Relaxed structures: TaNi6In

One point defect at a time was put into TaNi6In: Ni vacancy (next to 8 Ni and 4 Ta); Ni vacancy (next to 4 In and 8 Ni); In-on-Ta antisite. The perfect cell has 32 atoms. Its lattice was held, and the atoms relaxed.

TaNi6In (P4/mmm), relaxed in r2SCAN:
{"group": "P4/mmm", "cell": {"a": 3.661, "c": 7.318}, "sites": [["In", "1b", 0, 0, 0.5], ["Ni", "1c", 0.5, 0.5, 0], ["Ni", "1d", 0.5, 0.5, 0.5], ["Ni", "4i", 0, 0.5, 0.2404], ["Ta", "1a", 0, 0, 0]]}

TaNi6In (P4/mmm), relaxed in PBEsol:
{"group": "P4/mmm", "cell": {"a": 3.649, "c": 7.297}, "sites": [["In", "1b", 0, 0, 0.5], ["Ni", "1c", 0.5, 0.5, 0], ["Ni", "1d", 0.5, 0.5, 0.5], ["Ni", "4i", 0, 0.5, 0.2405], ["Ta", "1a", 0, 0, 0]]}

A neutral Ni vacancy (next to 8 Ni and 4 Ta) in TaNi6In (P4/mmm), 32-atom cell, relaxed in r2SCAN:
{"group": "I4/mmm", "cell": {"a": 7.323, "c": 14.635}, "sites": [["In", "8f", 0.25, 0.25, 0.25], ["Ni", "2a", 0, 0, 0], ["Ni", "4c", 0, 0.5, 0], ["Ni", "4d", 0, 0.5, 0.25], ["Ni", "4e", 0, 0, 0.2512], ["Ni", "16n", 0, 0.2481, 0.3796], ["Ni", "16n", 0, 0.2496, 0.1189], ["Ta", "8h", 0.2445, 0.2445, 0.5]]}

A neutral Ni vacancy (next to 8 Ni and 4 Ta) in TaNi6In (P4/mmm), 32-atom cell, relaxed in PBEsol:
{"group": "I4/mmm", "cell": {"a": 7.299, "c": 14.595}, "sites": [["In", "8f", 0.25, 0.25, 0.25], ["Ni", "2a", 0, 0, 0], ["Ni", "4c", 0, 0.5, 0], ["Ni", "4d", 0, 0.5, 0.25], ["Ni", "4e", 0, 0, 0.251], ["Ni", "16n", 0, 0.248, 0.3795], ["Ni", "16n", 0, 0.2496, 0.1189], ["Ta", "8h", 0.2444, 0.2444, 0.5]]}

A neutral Ni vacancy (next to 4 In and 8 Ni) in TaNi6In (P4/mmm), 32-atom cell, relaxed in r2SCAN:
{"group": "I4/mmm", "cell": {"a": 7.323, "c": 14.635}, "sites": [["In", "8h", 0.2399, 0.2399, 0.5], ["Ni", "2a", 0, 0, 0], ["Ni", "4c", 0, 0.5, 0], ["Ni", "4d", 0, 0.5, 0.25], ["Ni", "4e", 0, 0, 0.2512], ["Ni", "16n", 0, 0.2486, 0.1282], ["Ni", "16n", 0, 0.255, 0.3682], ["Ta", "8f", 0.25, 0.25, 0.25]]}

A neutral Ni vacancy (next to 4 In and 8 Ni) in TaNi6In (P4/mmm), 32-atom cell, relaxed in PBEsol:
{"group": "I4/mmm", "cell": {"a": 7.299, "c": 14.595}, "sites": [["In", "8h", 0.2397, 0.2397, 0.5], ["Ni", "2a", 0, 0, 0], ["Ni", "4c", 0, 0.5, 0], ["Ni", "4d", 0, 0.5, 0.25], ["Ni", "4e", 0, 0, 0.251], ["Ni", "16n", 0, 0.2487, 0.1281], ["Ni", "16n", 0, 0.2546, 0.3683], ["Ta", "8f", 0.25, 0.25, 0.25]]}

A neutral In-on-Ta antisite in TaNi6In (P4/mmm), 32-atom cell, relaxed in r2SCAN:
{"group": "I4/mmm", "cell": {"a": 7.323, "c": 14.635}, "sites": [["In", "2a", 0, 0, 0], ["In", "4d", 0, 0.5, 0.25], ["In", "4e", 0, 0, 0.2497], ["Ni", "8f", 0.25, 0.25, 0.25], ["Ni", "8h", 0.2467, 0.2467, 0.5], ["Ni", "16n", 0, 0.2499, 0.3791], ["Ni", "16n", 0, 0.2547, 0.1223], ["Ta", "2b", 0, 0, 0.5], ["Ta", "4c", 0, 0.5, 0]]}

A neutral In-on-Ta antisite in TaNi6In (P4/mmm), 32-atom cell, relaxed in PBEsol:
{"group": "I4/mmm", "cell": {"a": 7.299, "c": 14.595}, "sites": [["In", "2a", 0, 0, 0], ["In", "4d", 0, 0.5, 0.25], ["In", "4e", 0, 0, 0.2496], ["Ni", "8f", 0.25, 0.25, 0.25], ["Ni", "8h", 0.2467, 0.2467, 0.5], ["Ni", "16n", 0, 0.2499, 0.379], ["Ni", "16n", 0, 0.2546, 0.1223], ["Ta", "2b", 0, 0, 0.5], ["Ta", "4c", 0, 0.5, 0]]}
